Relaxed structures: R-3m CuGaO2(11-20) on P63mc BeO(10-10)

2 cells of CuGaO2(11-20) on 5 of BeO(10-10), with [1-100] along [1-21-3]; the film is strained by +0.9% and −0.9% in the plane and +0.1% along its normal. The learned potential PET-MAD placed the film on the substrate, for up to three pairs of terminations. DFT then relaxed up to 6 Å on each side of the interface, with the rest of the substrate held and the rest of the film rigid, and the same atoms of each slab alone.

The interface (70 Be, 30 Cu, 30 Ga and 130 O atoms), relaxed in r2SCAN+rVV10:
260
Lattice="2.6887 4.3662 0 -10.7548 4.3662 0 0 0 50.4" pbc="T T F"
O -5.379 2.743 6.591
O -2.69 2.743 6.591
O -0.001 2.743 6.591
O -8.067 7.109 6.591
O -5.379 7.109 6.591
Be -8.068 4.226 6.814
Be -5.379 4.226 6.814
Be -2.69 4.226 6.814
Be -0.002 4.226 6.814
Be -8.068 8.592 6.814
Be -4.034 2.197 7.225
Be -1.345 2.197 7.225
Be 1.344 2.197 7.225
Be -6.723 6.563 7.225
Be -4.034 6.563 7.225
O -9.412 4.905 7.291
O -6.724 4.905 7.291
O -4.035 4.905 7.291
O -1.346 4.905 7.291
O 1.342 4.905 7.291
O -4.034 2.722 8.883
O -1.345 2.722 8.883
O 1.343 2.722 8.883
Be -9.41 4.351 8.914
Be -6.722 4.351 8.914
Be -4.033 4.351 8.914
Be -1.344 4.351 8.914
Be 1.344 4.351 8.914
O -6.723 7.088 8.883
O -4.034 7.088 8.883
O 0 0.537 9.642
Be -5.378 2.193 9.635
Be -2.689 2.193 9.635
Be -0.001 2.193 9.635
O -8.066 4.903 9.642
O -5.377 4.903 9.642
O -2.689 4.903 9.642
O 0 4.903 9.642
Be -8.066 6.559 9.635
Be -5.378 6.559 9.635
Be 0 0 11.196
O -5.377 2.716 11.196
O -2.689 2.716 11.196
O 0 2.716 11.196
Be -8.066 4.366 11.196
Be -5.377 4.366 11.196
Be -2.689 4.366 11.196
Be 0 4.366 11.196
O -8.066 7.082 11.196
O -5.377 7.082 11.196
Be -4.033 2.183 11.972
Be -1.344 2.183 11.972
Be 1.344 2.183 11.972
O -9.41 4.899 11.972
O -6.722 4.899 11.972
O -4.033 4.899 11.972
O -1.344 4.899 11.972
O 1.344 4.899 11.972
Be -6.722 6.549 11.972
Be -4.033 6.549 11.972
O -4.033 2.716 13.525
O -1.344 2.716 13.525
O 1.344 2.716 13.525
Be -9.41 4.366 13.525
Be -6.722 4.366 13.525
Be -4.033 4.366 13.525
Be -1.344 4.366 13.525
Be 1.344 4.366 13.525
O -6.722 7.082 13.525
O -4.033 7.082 13.525
O 0 0.533 14.301
Be -5.377 2.183 14.301
Be -2.689 2.183 14.301
Be 0 2.183 14.301
O -8.066 4.899 14.301
O -5.377 4.899 14.301
O -2.689 4.899 14.301
O 0 4.899 14.301
Be -8.066 6.549 14.301
Be -5.377 6.549 14.301
Be 0 0 15.853
O -5.377 2.716 15.853
O -2.689 2.716 15.853
O 0 2.716 15.853
Be -8.066 4.366 15.853
Be -5.377 4.366 15.853
Be -2.689 4.366 15.853
Be 0 4.366 15.853
O -8.066 7.082 15.853
O -5.377 7.082 15.853
Be -4.033 2.183 16.629
Be -1.344 2.183 16.629
Be 1.344 2.183 16.629
O -9.41 4.899 16.629
O -6.722 4.899 16.629
O -4.033 4.899 16.629
O -1.344 4.899 16.629
O 1.344 4.899 16.629
Be -6.722 6.549 16.629
Be -4.033 6.549 16.629
O -6.723 2.731 18.172
O -4.03 2.717 18.184
O -1.341 2.718 18.217
O 1.343 2.723 18.182
Be -9.415 4.369 18.191
Be -6.725 4.379 18.2
Be -4.034 4.366 18.173
Be -1.339 4.373 18.19
Be 1.345 4.384 18.185
O -6.726 7.075 18.187
O -2.714 4.903 18.912
O 0.014 4.906 18.92
Be -8.098 6.534 18.932
Be -5.362 6.545 18.897
Be -2.681 6.54 18.924
O 0.013 0.541 18.959
Be -2.707 2.169 18.967
Be 0.025 2.19 18.979
O -8.088 4.89 18.977
O -5.36 4.917 18.952
Be -0.047 0.023 20.534
O -5.416 2.74 20.462
Be -2.651 4.4 20.497
O -8.06 7.066 20.494
O -5.373 7.08 20.548
O 0.041 2.724 20.599
O -2.704 2.76 20.614
Be -8.079 4.37 20.613
Be -5.359 4.364 20.563
Be -0.013 4.407 20.559
Be -6.723 6.388 20.925
Be -1.335 2.094 21.049
O -1.354 4.989 21.061
Be -4.013 6.456 21.089
O -1.356 0.594 21.215
O -6.702 4.923 21.181
Be -4.152 2.125 21.316
O -3.979 4.927 21.344
O -9.49 4.853 21.383
Be -9.321 6.548 21.45
O -4.625 2.748 22.898
O -8.837 7.161 22.947
Ga -3.176 3.903 23.234
Ga -7.125 8.252 23.167
Cu -6.327 3.644 23.286
Cu 0.28 3.704 23.399
O -8.011 4.383 23.486
O -1.417 4.41 23.491
O 0.44 0.728 24.537
Ga -8.465 5.903 24.546
O -3.619 5.116 24.612
Ga -1.739 5.91 24.596
O -6.832 6.892 24.602
Cu -1.153 1.655 24.668
O -2.782 2.513 24.692
Cu -5.2 6.043 24.674
O -4.97 2.877 26.036
O 1.761 2.872 26.025
Cu -6.584 3.794 26.1
Ga -3.212 3.806 26.124
Cu 0.149 3.793 26.107
Ga -7.256 8.179 26.092
O -8.197 4.726 26.16
O -1.466 4.724 26.182
O 0.357 0.714 27.547
Cu -1.242 1.634 27.584
O -2.84 2.565 27.602
O -3.678 5.082 27.562
Ga -8.633 6.013 27.56
Cu -5.277 6.004 27.576
Ga -1.914 6.014 27.573
O -6.874 6.936 27.578
O -5.021 2.909 29.047
O 1.7 2.909 29.047
Cu -6.624 3.837 29.047
Ga -3.266 3.832 29.047
Cu 0.097 3.837 29.047
O -8.231 4.759 29.047
O -1.51 4.759 29.047
Ga -7.299 8.198 29.047
O 0.356 0.726 30.529
Cu -1.247 1.654 30.529
O -2.854 2.575 30.529
O -3.677 5.092 30.529
Ga -8.643 6.015 30.529
Cu -5.28 6.021 30.529
Ga -1.921 6.015 30.529
O -6.887 6.942 30.529
O -5.021 2.909 32.011
O 1.7 2.909 32.011
Cu -6.624 3.837 32.012
Ga -3.266 3.832 32.011
Cu 0.097 3.837 32.012
O -8.231 4.759 32.011
O -1.51 4.759 32.011
Ga -7.299 8.198 32.011
O 0.356 0.726 33.494
Cu -1.247 1.654 33.494
O -2.854 2.575 33.494
O -3.677 5.092 33.494
Ga -8.643 6.015 33.493
Cu -5.28 6.021 33.494
Ga -1.921 6.015 33.493
O -6.887 6.942 33.494
O -5.021 2.909 34.976
O 1.7 2.909 34.976
Cu -6.624 3.837 34.976
Ga -3.266 3.832 34.975
Cu 0.097 3.837 34.976
O -8.231 4.759 34.976
O -1.51 4.759 34.976
Ga -7.299 8.198 34.975
O 0.356 0.726 36.458
Cu -1.247 1.654 36.458
O -2.854 2.575 36.458
O -3.677 5.092 36.458
Ga -8.643 6.015 36.457
Cu -5.28 6.021 36.458
Ga -1.921 6.015 36.457
O -6.887 6.942 36.458
O -5.021 2.909 37.94
O 1.7 2.909 37.94
Cu -6.624 3.837 37.94
Ga -3.266 3.832 37.939
Cu 0.097 3.837 37.94
O -8.231 4.759 37.94
O -1.51 4.759 37.94
Ga -7.299 8.198 37.939
O 0.351 0.725 39.397
Cu -1.249 1.65 39.4
O -2.85 2.574 39.399
O -3.682 5.091 39.397
Ga -8.645 6.016 39.439
Cu -5.283 6.016 39.4
Ga -1.923 6.016 39.439
O -6.883 6.94 39.399
Ga -3.268 3.833 40.849
Ga -7.301 8.2 40.849
O -5.013 2.913 40.904
O 1.709 2.913 40.904
Cu -6.626 3.837 40.893
Cu 0.096 3.837 40.893
O -8.243 4.753 40.904
O -1.522 4.753 40.904
Cu -1.252 1.648 42.249
Cu -5.285 6.014 42.249
O 0.361 0.783 42.326
O -2.864 2.517 42.328
O -3.672 5.149 42.326
O -6.898 6.883 42.328
Ga -8.646 6.016 42.49
Ga -1.925 6.016 42.49
Cu -6.628 3.837 43.731
Ga -3.268 3.832 43.664
Cu 0.094 3.837 43.731
Ga -7.301 8.198 43.664
O -4.927 3.058 43.86
O 1.795 3.058 43.86
O -8.332 4.61 43.862
O -1.611 4.61 43.862

The strained slab of R-3m CuGaO2(11-20) alone (30 Cu, 30 Ga and 60 O atoms), relaxed in r2SCAN+rVV10:
120
Lattice="2.6887 4.3662 0 -10.7548 4.3662 0 0 0 34.56" pbc="T T F"
O -4.931 3.086 6.908
O 1.791 3.086 6.908
O -8.345 4.634 6.907
O -1.623 4.634 6.907
Cu -6.638 3.861 7.04
Cu 0.084 3.861 7.039
Ga -3.277 3.86 7.121
Ga -7.31 8.226 7.12
Ga -8.655 6.043 8.287
Ga -1.933 6.043 8.288
O 0.35 0.809 8.447
O -2.871 2.543 8.447
O -3.684 5.176 8.447
O -6.904 6.91 8.446
Cu -1.261 1.676 8.518
Cu -5.294 6.042 8.518
O -5.024 2.94 9.866
O 1.699 2.939 9.866
Cu -6.637 3.861 9.868
Ga -3.276 3.859 9.929
Cu 0.085 3.86 9.868
O -8.252 4.781 9.865
O -1.53 4.78 9.865
Ga -7.309 8.226 9.929
Ga -8.654 6.043 11.338
Ga -1.932 6.043 11.338
O 0.342 0.754 11.37
Cu -1.26 1.676 11.379
O -2.86 2.597 11.37
O -3.692 5.121 11.37
Cu -5.293 6.042 11.379
O -6.894 6.964 11.37
O -5.031 2.935 12.834
O 1.691 2.935 12.834
Cu -6.634 3.864 12.834
Ga -3.275 3.859 12.834
Cu 0.088 3.864 12.834
O -8.241 4.785 12.834
O -1.519 4.785 12.834
Ga -7.308 8.225 12.834
O 0.346 0.752 14.316
Cu -1.257 1.681 14.316
O -2.864 2.602 14.316
O -3.687 5.118 14.316
Ga -8.653 6.042 14.316
Cu -5.29 6.047 14.316
Ga -1.931 6.042 14.316
O -6.897 6.968 14.316
O -5.031 2.935 15.798
O 1.691 2.935 15.798
Cu -6.634 3.864 15.798
Ga -3.275 3.859 15.798
Cu 0.088 3.864 15.798
O -8.241 4.785 15.798
O -1.519 4.785 15.798
Ga -7.308 8.225 15.798
O 0.346 0.752 17.28
Cu -1.257 1.681 17.28
O -2.864 2.602 17.28
O -3.687 5.118 17.28
Ga -8.653 6.042 17.28
Cu -5.29 6.047 17.28
Ga -1.931 6.042 17.28
O -6.897 6.968 17.28
O -5.031 2.935 18.762
O 1.691 2.935 18.762
Cu -6.634 3.864 18.762
Ga -3.275 3.859 18.762
Cu 0.088 3.864 18.762
O -8.241 4.785 18.762
O -1.519 4.785 18.762
Ga -7.308 8.225 18.762
O 0.346 0.752 20.244
Cu -1.257 1.681 20.244
O -2.864 2.602 20.244
O -3.687 5.118 20.244
Ga -8.653 6.042 20.244
Cu -5.29 6.047 20.244
Ga -1.931 6.042 20.244
O -6.897 6.968 20.244
O -5.031 2.935 21.726
O 1.691 2.935 21.726
Cu -6.634 3.864 21.726
Ga -3.275 3.859 21.726
Cu 0.088 3.864 21.726
O -8.241 4.785 21.726
O -1.519 4.785 21.726
Ga -7.308 8.225 21.726
O 0.342 0.752 23.184
Cu -1.259 1.677 23.186
O -2.86 2.601 23.186
O -3.692 5.118 23.184
Ga -8.654 6.043 23.226
Cu -5.292 6.043 23.186
Ga -1.933 6.043 23.226
O -6.893 6.967 23.186
Ga -3.277 3.86 24.636
Ga -7.31 8.226 24.636
O -5.022 2.939 24.69
O 1.699 2.939 24.69
Cu -6.636 3.863 24.68
Cu 0.086 3.863 24.68
O -8.253 4.779 24.69
O -1.531 4.779 24.69
Cu -1.262 1.675 26.036
Cu -5.295 6.041 26.036
O 0.351 0.809 26.112
O -2.874 2.543 26.114
O -3.682 5.175 26.112
O -6.907 6.909 26.114
Ga -8.656 6.042 26.277
Ga -1.934 6.042 26.277
Cu -6.638 3.863 27.517
Ga -3.277 3.858 27.451
Cu 0.084 3.863 27.517
Ga -7.31 8.225 27.451
O -4.937 3.084 27.646
O 1.785 3.084 27.646
O -8.342 4.636 27.648
O -1.621 4.636 27.648
